Relaxed structures from a DFT study of the (11-25) twin boundary in WC-type WC

They can include metastable forms and reference structures, such as a clean host or a free molecule. Learned potentials proposed many of the starting structures, and made any amorphous part.

One form of the boundary (46 C and 46 W atoms), relaxed in r2SCAN:
92
Lattice="5.0449 0 0 -2.5224 7.8143 0 0 0 24.7597" pbc="T T T"
C 2.572 3.04 0.183
W -1.63 7.634 0.461
C 0.051 4.393 0.714
W 3.42 1.171 0.992
C 2.579 5.762 1.237
W 0.891 2.523 1.524
C 0.055 7.121 1.774
W 3.406 3.884 2.034
C 0.061 0.672 2.312
W 0.887 5.232 2.552
C 2.582 2.016 2.84
W -1.626 6.613 3.089
C 0.042 3.374 3.36
W 3.428 0.12 3.641
C 2.545 4.745 3.856
W 0.907 1.509 4.212
C 0.072 6.079 4.291
W 3.361 2.907 4.677
C -2.375 7.479 5.006
W 0.893 4.269 5.223
C 2.524 0.997 5.35
W -1.478 5.552 5.591
C 0.007 2.547 5.929
W 4.115 0.822 6.512
C 2.491 4.071 6.679
W -0.961 7.658 6.978
C -0.011 2.741 7.384
W 1.525 5.937 7.561
C 2.538 1.355 7.983
W -0.903 4.58 8.06
C 2.436 7.798 8.349
W 1.661 3.215 8.574
C -0.071 6.484 8.859
W 4.165 1.865 9.157
C 2.462 5.108 9.357
W 1.632 0.508 9.691
C -0.046 3.745 9.921
W 1.622 6.968 10.194
C 2.471 2.386 10.458
W -0.894 5.614 10.705
C -0.058 1.025 11.004
W 1.63 4.258 11.237
C -0.054 7.478 11.517
W -0.892 2.904 11.776
C 2.47 6.124 12.037
W 1.629 1.543 12.308
C -0.049 4.775 12.563
W 4.152 0.18 12.841
C 2.471 3.421 13.094
W -0.897 6.643 13.372
C -0.056 2.052 13.617
W 1.632 5.291 13.904
C 2.467 0.693 14.154
W -0.884 3.931 14.414
C 2.462 7.142 14.692
W 1.635 2.582 14.932
C -0.06 5.798 15.22
W 4.148 1.201 15.469
C 2.48 4.44 15.739
W -0.906 7.694 16.021
C -0.022 3.069 16.236
W 1.616 6.305 16.592
C 2.451 1.735 16.67
W -0.839 4.907 17.057
C 4.898 0.336 17.386
W 1.629 3.545 17.603
C -0.001 6.817 17.73
W 4 2.263 17.97
C 2.516 5.267 18.309
W -1.593 6.992 18.892
C 0.031 3.744 19.059
W 3.483 0.156 19.358
C 2.534 5.074 19.764
W 0.997 1.877 19.941
W 3.426 3.234 20.44
C -0.015 6.459 20.362
C 0.087 0.016 20.729
W 0.862 4.599 20.954
C 2.593 1.331 21.239
W -1.643 5.95 21.537
C 0.061 2.707 21.737
W 0.891 7.307 22.071
C 2.569 4.069 22.301
W 0.901 0.846 22.574
C 0.052 5.428 22.838
W 3.416 2.201 23.085
C 2.58 6.79 23.384
W 0.893 3.556 23.617
C 2.576 0.336 23.896
W 3.414 4.911 24.156
C 0.053 1.691 24.417
W 0.893 6.271 24.688

One form of the boundary (46 C and 46 W atoms), relaxed in r2SCAN:
92
Lattice="5.0449 0 0 -2.5224 7.8143 0 0 0 24.7597" pbc="T T T"
C 1.313 0.486 0.143
W 2.159 5.078 0.422
C 3.84 1.855 0.667
W -0.37 6.43 0.953
C 1.316 3.214 1.203
W 2.145 7.791 1.463
C -1.2 4.579 1.742
W 2.148 1.325 1.982
C 1.321 5.924 2.27
W -0.365 2.706 2.519
C -1.219 7.281 2.789
W 2.167 4.028 3.071
C 3.806 0.838 3.286
W -0.355 5.416 3.642
C 1.333 2.172 3.72
W 2.1 6.815 4.106
C -1.114 3.571 4.436
W 2.154 0.362 4.653
C 1.263 4.904 4.779
W -0.217 1.645 5.02
C -1.254 6.454 5.359
W 2.854 4.729 5.942
C 3.752 0.164 6.109
W 0.3 3.751 6.407
C -1.272 6.648 6.814
W 2.786 2.03 6.99
C 1.277 5.262 7.412
W 0.358 0.673 7.49
C 3.697 3.891 7.779
W 0.399 7.123 8.004
C 1.191 2.576 8.288
W 2.904 5.772 8.586
C 3.723 1.2 8.787
W 0.371 4.415 9.12
C -1.307 7.653 9.351
W 2.883 3.061 9.623
C 1.21 6.293 9.887
W 0.367 1.706 10.135
C -1.319 4.932 10.434
W 2.891 0.351 10.667
C 1.208 3.571 10.946
W -2.153 6.811 11.206
C 3.731 2.216 11.467
W 0.368 5.45 11.738
C 1.212 0.867 11.993
W 2.891 4.087 12.271
C 1.21 7.328 12.523
W 0.364 2.736 12.802
C -1.317 5.959 13.047
W 2.893 1.384 13.333
C 1.206 4.6 13.583
W 0.377 0.023 13.843
C 3.723 3.235 14.122
W 0.374 6.489 14.361
C 1.201 1.891 14.65
W 2.887 5.109 14.899
C 3.742 0.533 15.169
W 0.355 3.787 15.451
C -1.283 6.977 15.666
W 2.877 2.398 16.022
C 1.19 5.643 16.1
W 0.422 1 16.486
C 3.637 4.243 16.815
W 0.368 7.452 17.032
C 1.26 2.91 17.159
W 2.739 6.17 17.4
C 3.777 1.36 17.739
W -0.332 3.085 18.321
C -1.23 7.651 18.489
W 2.222 4.063 18.787
C 3.795 1.166 19.194
W -0.264 5.785 19.37
C 1.246 2.552 19.792
W 2.164 7.141 19.869
C -1.174 3.923 20.159
W 2.123 0.692 20.384
C 1.332 5.238 20.668
W -0.382 2.043 20.966
C -1.201 6.614 21.167
W 2.152 3.4 21.5
C 3.83 0.162 21.731
W -0.361 4.753 22.003
C 1.313 1.521 22.267
W 2.155 6.108 22.515
C 3.842 2.883 22.813
W -0.369 7.463 23.047
C 1.315 4.243 23.326
W 4.675 1.004 23.586
C -1.209 5.598 23.847
W 2.154 2.364 24.118
C 1.311 6.947 24.373
W -0.369 3.727 24.651

One form of the boundary (88 C and 88 W atoms), relaxed in r2SCAN:
176
Lattice="10.0898 0 0 -2.5224 7.8143 0 0 0 23.7956" pbc="T T T"
C 7.618 1.549 0.009
C 2.566 1.553 0.005
W -1.634 6.135 0.285
W 3.409 6.14 0.278
C 0.044 2.901 0.534
C 5.088 2.91 0.521
W 0.885 7.485 0.83
W 5.934 7.493 0.817
C 2.572 4.266 1.043
C 7.619 4.264 1.046
W 0.885 1.031 1.344
W 5.932 1.037 1.34
C 0.048 5.626 1.613
C 5.094 5.63 1.587
W 3.404 2.399 1.843
W 8.46 2.391 1.858
C 2.559 6.996 2.125
C 7.614 6.979 2.137
W 0.881 3.742 2.371
W 5.928 3.75 2.355
C 2.576 0.506 2.668
C 7.628 0.531 2.688
W 3.397 5.121 2.892
W 8.441 5.095 2.913
C 5.098 1.921 3.135
C 0.064 1.893 3.166
W 0.885 6.444 3.546
W 5.921 6.448 3.486
C 7.625 3.211 3.723
C 2.582 3.268 3.694
W 0.887 0.004 4
W 3.444 7.807 3.977
C -0.034 4.582 4.08
C 5.022 4.604 4.067
W 8.581 1.348 4.471
W 3.401 1.396 4.453
C 2.618 5.96 4.728
C 7.593 5.96 4.684
W 5.895 3.01 5.042
W 0.983 3.132 5.136
C 5.119 7.312 5.341
C 0.017 7.324 5.395
C 5.043 1.082 5.518
W 3.39 4.195 5.543
W 8.474 4.021 5.576
C 7.572 5.765 6.139
W 1.478 0.985 6.494
W 6.723 0.955 6.545
C 5.029 4.211 6.694
C 0.008 4.258 6.73
W 1.659 7.542 6.863
W 6.7 7.476 6.869
C 2.387 2.905 7.08
C 7.426 2.887 7.099
W -0.815 6.139 7.397
W 4.168 6.106 7.424
C -0.058 1.475 7.817
C 4.991 1.462 7.874
W 1.644 4.734 7.912
W 6.656 4.73 7.869
C 2.528 0.154 8.22
C 7.561 0.122 8.281
W -0.898 3.35 8.448
W 4.134 3.338 8.429
C 2.494 6.578 8.72
C 7.533 6.591 8.725
W 1.632 2.021 9.003
W 6.674 2.024 9.037
C 4.989 5.24 9.226
C -0.055 5.243 9.252
W 4.168 0.634 9.561
W 9.212 0.639 9.551
C 2.458 3.889 9.77
C 7.51 3.898 9.782
W -0.878 7.104 10.062
W 4.16 7.098 10.074
C -0.052 2.53 10.32
C 4.993 2.528 10.328
W 1.639 5.748 10.572
W 6.683 5.745 10.566
C 2.468 1.164 10.861
C 7.516 1.168 10.874
W -0.891 4.394 11.099
W 4.157 4.392 11.097
C 2.484 7.615 11.393
C 7.527 7.616 11.388
W 1.634 3.035 11.631
W 6.681 3.041 11.643
C -0.05 6.265 11.907
C 5.001 6.261 11.903
W 4.158 1.674 12.176
W 9.201 1.679 12.182
C 2.479 4.905 12.419
C 7.523 4.913 12.432
W 1.633 0.322 12.715
W 6.683 0.329 12.728
C 4.996 3.548 12.941
C -0.052 3.551 12.944
W 1.636 6.777 13.238
W 6.682 6.783 13.242
C 2.473 2.184 13.484
C 7.519 2.188 13.511
W 4.163 5.415 13.741
W -0.893 5.423 13.756
C -0.047 0.835 14.035
C 5.008 0.818 14.023
W 1.639 4.064 14.253
W 6.687 4.073 14.269
C -0.061 7.283 14.585
C 4.991 7.308 14.566
W -0.874 2.719 14.811
W 4.17 2.693 14.79
C 2.469 5.894 15.033
C 7.503 5.921 15.064
W 1.646 1.366 15.384
W 6.683 1.371 15.443
C 4.986 4.547 15.592
C -0.057 4.603 15.621
W 4.124 0.007 15.875
W 6.68 7.81 15.898
C 2.546 3.21 15.965
C 7.601 3.232 15.978
W 4.166 6.418 16.351
W -1.014 6.467 16.369
C -0.026 1.854 16.582
C 4.95 1.854 16.626
W 1.672 4.805 16.939
W 6.585 4.682 17.034
C 2.449 0.502 17.239
C 7.55 0.491 17.293
W 4.177 3.619 17.441
C 2.524 6.733 17.416
W -0.907 3.794 17.473
C -0.005 2.049 18.037
W 6.089 6.83 18.392
W 0.844 6.859 18.443
C 2.538 3.604 18.592
C 7.559 3.556 18.628
W 0.867 0.338 18.766
W 5.908 0.272 18.761
C 0.141 4.927 18.997
C 5.18 4.91 18.978
W 3.399 1.709 19.322
W 8.382 1.675 19.295
C 7.626 6.34 19.714
W 0.911 3.085 19.767
W 5.923 3.08 19.81
C 2.576 6.352 19.771
C 5.039 7.661 20.117
C 0.006 7.693 20.179
W 3.433 4.477 20.326
W 8.465 4.465 20.345
C 0.034 1.224 20.622
C 5.073 1.236 20.617
W 0.893 5.79 20.935
W 5.935 5.793 20.901
C 2.578 2.574 21.124
C 7.623 2.572 21.15
W -1.645 7.176 21.449
W 3.399 7.181 21.458
C 0.057 3.916 21.68
C 5.109 3.925 21.668
W 3.407 0.716 21.972
W 8.445 0.711 21.96
C 2.575 5.286 22.226
C 7.62 5.284 22.218
W 0.884 2.069 22.464
W 5.929 2.066 22.47
C 0.051 6.646 22.772
C 5.099 6.65 22.759
W 3.41 3.422 22.995
W 8.458 3.42 22.996
C 0.04 0.198 23.286
C 5.083 0.2 23.29
W 0.886 4.773 23.541
W 5.933 4.779 23.528

One form of the boundary (46 C and 46 W atoms), relaxed in r2SCAN:
92
Lattice="5.0449 0 0 -2.5224 7.8143 0 0 0 25.0986" pbc="T T T"
W 1.025 6.111 0.097
C 2.702 2.868 0.359
W -1.501 7.467 0.64
C 0.189 4.233 0.885
W 3.546 0.997 1.168
C 2.716 5.602 1.418
W 1.02 2.357 1.693
C 0.185 6.953 1.964
W 3.545 3.718 2.186
C 0.195 0.492 2.509
W 1.028 5.077 2.721
C 2.684 1.838 2.976
W -1.483 6.443 3.285
C 0.185 3.198 3.532
W 1.037 7.779 3.863
C 2.722 4.583 4.02
W 1.011 1.33 4.387
C 0.218 5.909 4.491
W 3.522 2.718 4.76
C -2.276 7.321 5.325
W 1.052 4.199 5.384
C 2.607 0.872 5.542
W -1.362 5.319 5.81
C -0.464 3.197 6.483
W 4.101 0.966 6.827
C 2.234 4.396 7.153
W -0.989 7.676 7.253
C -0.194 2.894 7.796
W 1.414 6.146 7.903
C 2.397 1.522 8.235
W -1.078 4.785 8.449
C 4.888 0.135 8.674
W 1.519 3.39 8.911
C -0.209 6.627 9.2
W 4.019 2.014 9.497
C 2.323 5.277 9.727
W 1.514 0.673 10
C -0.186 3.911 10.286
W 1.496 7.134 10.534
C 2.34 2.548 10.795
W -1.026 5.784 11.064
C -0.18 1.187 11.341
W 1.494 4.423 11.582
C -0.182 7.653 11.856
W 4.02 3.063 12.116
C 2.339 6.294 12.383
W 1.497 1.703 12.646
C -0.18 4.947 12.908
W 4.024 0.347 13.189
C 2.333 3.581 13.434
W -1.024 6.818 13.717
C -0.193 2.212 13.967
W 1.502 5.457 14.242
C 2.337 0.861 14.513
W -1.022 4.097 14.736
C 2.328 7.322 15.059
W 1.494 2.737 15.271
C -0.162 5.976 15.525
W 4.005 1.372 15.834
C 2.337 4.617 16.081
W 1.485 0.035 16.412
C -0.199 3.231 16.57
W 1.511 6.484 16.937
C 2.305 1.905 17.041
W -1 5.096 17.309
C 4.798 0.493 17.874
W 1.471 3.616 17.933
C -0.085 6.942 18.091
W 3.884 2.496 18.359
C 2.986 4.617 19.032
W -1.579 6.849 19.377
C 0.288 3.418 19.702
W 3.512 0.138 19.802
C 2.717 4.921 20.346
W 1.108 1.668 20.452
C 0.126 6.293 20.784
W 3.6 3.029 20.999
C -2.366 7.679 21.224
W 1.003 4.425 21.46
C 2.731 1.187 21.749
W -1.497 5.8 22.046
C 0.2 2.537 22.276
W 1.009 7.141 22.549
C 2.709 3.904 22.835
W 1.026 0.68 23.083
C 0.182 5.266 23.344
W 3.548 2.031 23.613
C 2.702 6.628 23.89
W 1.028 3.392 24.131
C 2.704 0.161 24.405
W -1.497 4.751 24.665
C 0.184 1.52 24.932

One form of the boundary (90 C and 90 W atoms), relaxed in r2SCAN:
180
Lattice="10.0898 0 0 -2.5224 7.8143 0 0 0 24.2759" pbc="T T T"
C 2.629 1.645 0.018
W -1.583 6.217 0.271
W 3.463 6.219 0.276
C 0.099 2.996 0.54
C 5.144 2.993 0.514
W 0.948 7.576 0.829
W 5.985 7.585 0.77
C 7.663 4.342 1.039
C 2.623 4.353 1.07
W 0.948 1.13 1.333
W 5.986 1.125 1.318
C 0.097 5.702 1.611
C 5.138 5.699 1.564
W 8.515 2.48 1.845
W 3.459 2.49 1.856
C 2.621 7.066 2.148
C 7.677 7.072 2.088
W 5.981 3.835 2.344
W 0.925 3.832 2.399
C 7.692 0.634 2.639
C 2.632 0.608 2.66
W -1.578 5.167 2.887
W 3.431 5.191 2.934
C 0.142 1.976 3.205
C 5.148 1.976 3.151
W 5.99 6.589 3.37
W 0.903 6.525 3.518
C 7.657 3.281 3.699
C 2.599 3.323 3.757
W 0.983 0.105 3.945
W 6.042 0.098 3.959
C 5.08 4.662 4.128
C 0.009 4.664 4.171
W 3.459 1.452 4.503
W 8.6 1.473 4.475
C 7.67 6.007 4.638
C 2.588 6.065 4.755
W 5.954 2.851 4.974
W 0.913 3.044 5.145
C 0.162 7.473 5.308
C 5.293 7.506 5.27
C 5.083 1 5.609
W 3.423 4.126 5.629
W 8.408 4.107 5.626
W 5.947 5.492 5.795
C 7.978 6.513 5.938
C 2.495 5.882 6.222
W 1.348 0.813 6.589
W 6.731 0.909 6.724
C 5.012 4.03 6.931
C -0.098 4.16 6.885
C 2.295 2.803 7.124
W 1.594 7.557 7.084
W 6.594 7.534 7.247
C 7.414 2.792 7.365
W -0.898 6.039 7.637
W 4.113 6.005 7.71
C -0.112 1.408 8.042
W 1.555 4.673 8.018
C 4.99 1.395 8.091
W 6.628 4.576 8.208
C 2.432 0.071 8.399
C 7.448 0.055 8.549
W 4.09 3.23 8.636
W -0.955 3.278 8.645
C 2.4 6.532 8.956
C 7.473 6.496 8.973
W 1.582 1.944 9.174
W 6.624 1.931 9.279
C 4.928 5.126 9.514
C -0.1 5.152 9.472
W 4.103 0.558 9.78
W 9.155 0.563 9.822
C 2.408 3.801 9.961
C 7.474 3.805 10.06
W -0.936 7.015 10.274
W 4.096 7.012 10.326
C -0.091 2.45 10.534
C 4.938 2.44 10.564
W 1.582 5.656 10.776
W 6.628 5.657 10.819
C 2.411 1.09 11.066
C 7.456 1.079 11.126
W -0.932 4.303 11.329
W 4.093 4.293 11.33
C 2.419 7.533 11.623
C 7.473 7.524 11.623
W 1.585 2.952 11.838
W 6.627 2.952 11.893
C -0.099 6.174 12.125
C 4.939 6.169 12.156
W 4.105 1.595 12.414
W 9.15 1.598 12.409
C 2.423 4.822 12.652
C 7.468 4.818 12.678
W 1.583 0.23 12.908
W 6.619 0.239 12.967
C -0.096 3.472 13.177
C 4.944 3.462 13.208
W 1.581 6.689 13.456
W 6.619 6.685 13.471
C 2.43 2.115 13.702
C 7.47 2.112 13.749
W -0.947 5.334 13.983
W 4.109 5.324 13.994
C -0.11 0.742 14.226
C 4.946 0.749 14.286
W 1.586 3.98 14.482
W 6.642 3.982 14.537
C -0.125 7.18 14.777
C 4.935 7.206 14.798
W 9.145 2.647 15.025
W 4.136 2.623 15.072
C 2.419 5.838 15.289
C 7.425 5.838 15.343
W 1.577 1.225 15.508
W 6.664 1.289 15.656
C -0.09 4.533 15.837
C 4.969 4.491 15.895
W 1.525 7.717 16.097
W 6.584 7.709 16.083
C 7.558 3.15 16.309
C 2.487 3.153 16.266
W -1.033 6.341 16.613
W 4.109 6.362 16.641
C -0.103 1.807 16.776
C 4.98 1.749 16.893
W 1.613 4.963 17.112
W 6.655 4.77 17.283
C 2.274 0.308 17.408
C 7.406 0.341 17.446
C 2.484 6.814 17.747
W -0.841 3.708 17.764
W 4.144 3.688 17.767
W 1.62 2.322 17.933
C -0.41 1.301 18.076
C 5.073 1.932 18.36
W 6.22 7.001 18.727
W 0.836 6.905 18.862
C 7.665 3.654 19.023
C 2.555 3.784 19.069
W 5.973 0.257 19.222
C 5.272 5.012 19.262
W 0.974 0.281 19.385
C 0.153 5.022 19.503
W 3.454 1.809 19.848
W 8.465 1.775 19.775
W 6.012 3.142 20.156
C 2.578 6.419 20.229
C 7.679 6.406 20.18
W 0.939 3.239 20.346
C 5.135 7.743 20.537
C 0.119 7.76 20.687
W 8.522 4.536 20.783
W 3.478 4.585 20.774
C 0.094 1.318 21.111
C 5.167 1.283 21.094
W 5.985 5.871 21.312
W 0.944 5.883 21.417
C 7.668 2.662 21.61
C 2.64 2.689 21.652
W 3.464 7.256 21.918
W -1.588 7.251 21.96
C 5.16 4.013 22.099
C 0.094 4.009 22.198
W 8.503 0.8 22.412
W 3.471 0.802 22.464
C 2.629 5.374 22.702
C 7.659 5.364 22.672
W 5.986 2.158 22.914
W 0.94 2.157 22.957
C 5.156 6.725 23.204
C 0.111 6.736 23.264
W 3.474 3.521 23.468
W 8.499 3.512 23.467
C 0.095 0.29 23.761
C 5.149 0.281 23.761
W 0.941 4.862 24.031
W 5.983 4.862 23.976
C 7.666 1.641 24.263

The cleaved cell (46 C and 46 W atoms, net moment 0.6 μB), relaxed in r2SCAN:
92
Lattice="5.0449 0 0 -2.5224 7.8143 0 0 0 37.7597" pbc="T T F"
C 0.697 4.117 6.829
W -0.939 7.391 6.985
W 1.751 5.968 7.34
C 2.428 1.399 7.643
W -0.887 4.761 7.79
C 2.499 7.786 8.183
W 1.677 3.218 8.274
C -0.068 6.496 8.635
W 4.117 1.816 8.859
C 2.441 5.103 9.179
W 1.618 0.542 9.475
C -0.061 3.713 9.635
W 1.625 6.961 9.97
C 2.482 2.364 10.255
W -0.902 5.597 10.475
C -0.077 1.021 10.748
W 1.611 4.24 10.985
C -0.063 7.481 11.296
W -0.895 2.891 11.517
C 2.465 6.113 11.801
W 1.625 1.533 12.078
C -0.058 4.759 12.323
W 4.143 0.17 12.607
C 2.469 3.409 12.851
W -0.903 6.633 13.135
C -0.068 2.047 13.378
W 1.624 5.279 13.664
C 2.459 0.682 13.918
W -0.893 3.918 14.169
C 2.453 7.131 14.454
W 1.628 2.572 14.694
C -0.068 5.786 14.981
W 4.141 1.192 15.232
C 2.473 4.43 15.5
W -0.913 7.683 15.782
C -0.03 3.058 15.998
C 2.442 1.723 16.432
W 1.607 6.294 16.354
W -0.847 4.896 16.817
C 4.891 0.325 17.15
W 1.622 3.535 17.365
C -0.009 6.807 17.492
W 3.993 2.254 17.731
C 2.508 5.257 18.07
W -1.602 6.982 18.653
C 0.024 3.734 18.819
W 3.471 0.148 19.12
C 2.525 5.063 19.525
W 0.986 1.867 19.702
C -0.025 6.449 20.123
W 3.415 3.223 20.199
C 0.075 0.005 20.488
W 0.851 4.589 20.715
C 2.582 1.319 20.999
W -1.654 5.939 21.298
C 0.05 2.697 21.495
W 0.879 7.295 21.833
C 2.558 4.059 22.06
W 0.888 0.836 22.335
C 0.039 5.417 22.597
W 3.404 2.19 22.846
C 2.567 6.778 23.142
W 0.882 3.545 23.379
C 2.563 0.324 23.655
W 3.402 4.899 23.919
C 0.04 1.681 24.175
W 0.882 6.259 24.452
C 2.562 3.031 24.7
W -1.645 7.621 24.982
C 0.04 4.385 25.232
W 3.404 1.161 25.514
C 2.567 5.75 25.758
W 0.886 2.515 26.044
C 0.037 7.105 26.289
W 3.404 3.871 26.563
C 0.037 0.661 26.825
W 0.872 5.226 27.092
C 2.585 2.018 27.356
W -1.646 6.608 27.612
C 0.044 3.354 27.871
W 3.393 0.095 28.152
C 2.56 4.756 28.393
W 0.934 1.491 28.701
C 0.004 6.01 28.846
W 3.36 2.915 29.227
C 2.59 7.437 29.413
W 0.825 4.197 29.739
C 2.589 1.037 29.954
W -1.6 5.559 30.202
C 0.015 2.422 30.469
W 4.267 0.704 30.802
C 2.443 4.119 30.931

The cleaved cell (46 C and 46 W atoms), relaxed in r2SCAN:
92
Lattice="5.0449 0 0 -2.5224 7.8143 0 0 0 37.7597" pbc="T T F"
C 0.789 7.219 6.5
W 4.358 0.933 7.241
C 2.49 4.295 7.479
W -0.786 7.401 7.659
C -0.178 2.788 7.933
W 1.649 5.954 8.069
C 2.519 1.324 8.443
W -0.937 4.603 8.624
C 4.98 0.03 8.947
W 1.611 3.225 9.073
C -0.073 6.473 9.438
W 4.135 1.903 9.753
C 2.451 5.104 9.972
W 1.636 0.529 10.26
C -0.071 3.774 10.506
W 1.62 6.978 10.764
C 2.454 2.412 11.02
W -0.908 5.633 11.287
C -0.058 1.042 11.577
W 1.611 4.275 11.804
C -0.054 7.497 12.09
W -0.905 2.921 12.352
C 2.462 6.139 12.617
W 1.623 1.563 12.878
C -0.059 4.794 13.147
W 4.145 0.198 13.414
C 2.46 3.438 13.67
W -0.906 6.663 13.947
C -0.065 2.071 14.192
W 1.621 5.308 14.478
C 2.458 0.713 14.727
W -0.894 3.95 14.988
C 2.451 7.163 15.267
W 1.627 2.6 15.506
C -0.07 5.817 15.797
W 4.139 1.22 16.042
C 2.471 4.461 16.316
W -0.914 7.714 16.595
C -0.031 3.088 16.812
C 2.442 1.756 17.245
W 1.608 6.325 17.167
W -0.847 4.927 17.631
C 4.89 0.357 17.961
W 1.621 3.565 18.177
C -0.009 6.839 18.304
W 3.992 2.282 18.544
C 2.509 5.286 18.885
W -1.6 7.013 19.467
C 0.025 3.76 19.638
W 3.476 0.173 19.932
C 2.529 5.09 20.339
W 0.994 1.894 20.514
C -0.02 6.474 20.937
W 3.423 3.251 21.016
C 0.081 0.032 21.306
W 0.857 4.616 21.528
C 2.589 1.348 21.817
W -1.647 5.966 22.111
C 0.056 2.724 22.315
W 0.885 7.323 22.645
C 2.565 4.085 22.881
W 0.895 0.865 23.146
C 0.047 5.446 23.418
W 3.411 2.219 23.659
C 2.573 6.805 23.959
W 0.889 3.575 24.191
C 2.571 0.352 24.475
W 3.409 4.929 24.729
C 0.044 1.708 24.995
W 0.888 6.288 25.265
C 2.567 3.059 25.52
W -1.636 7.655 25.784
C 0.049 4.406 26.058
W 3.408 1.187 26.329
C 2.569 5.779 26.572
W 0.887 2.54 26.851
C 0.058 7.131 27.125
W 3.414 3.895 27.372
C 0.036 0.68 27.662
W 0.888 5.259 27.903
C 2.566 2.013 28.163
W -1.63 6.631 28.375
C 0.052 3.375 28.691
W 3.383 0.16 29.003
C 2.606 4.765 29.221
W 0.871 1.516 29.519
C 0 6.051 29.765
W 3.372 2.864 29.993
C 2.554 7.496 30.242
W 0.96 4.151 30.495
W -1.692 5.848 30.867
C -0.144 2.756 31.26
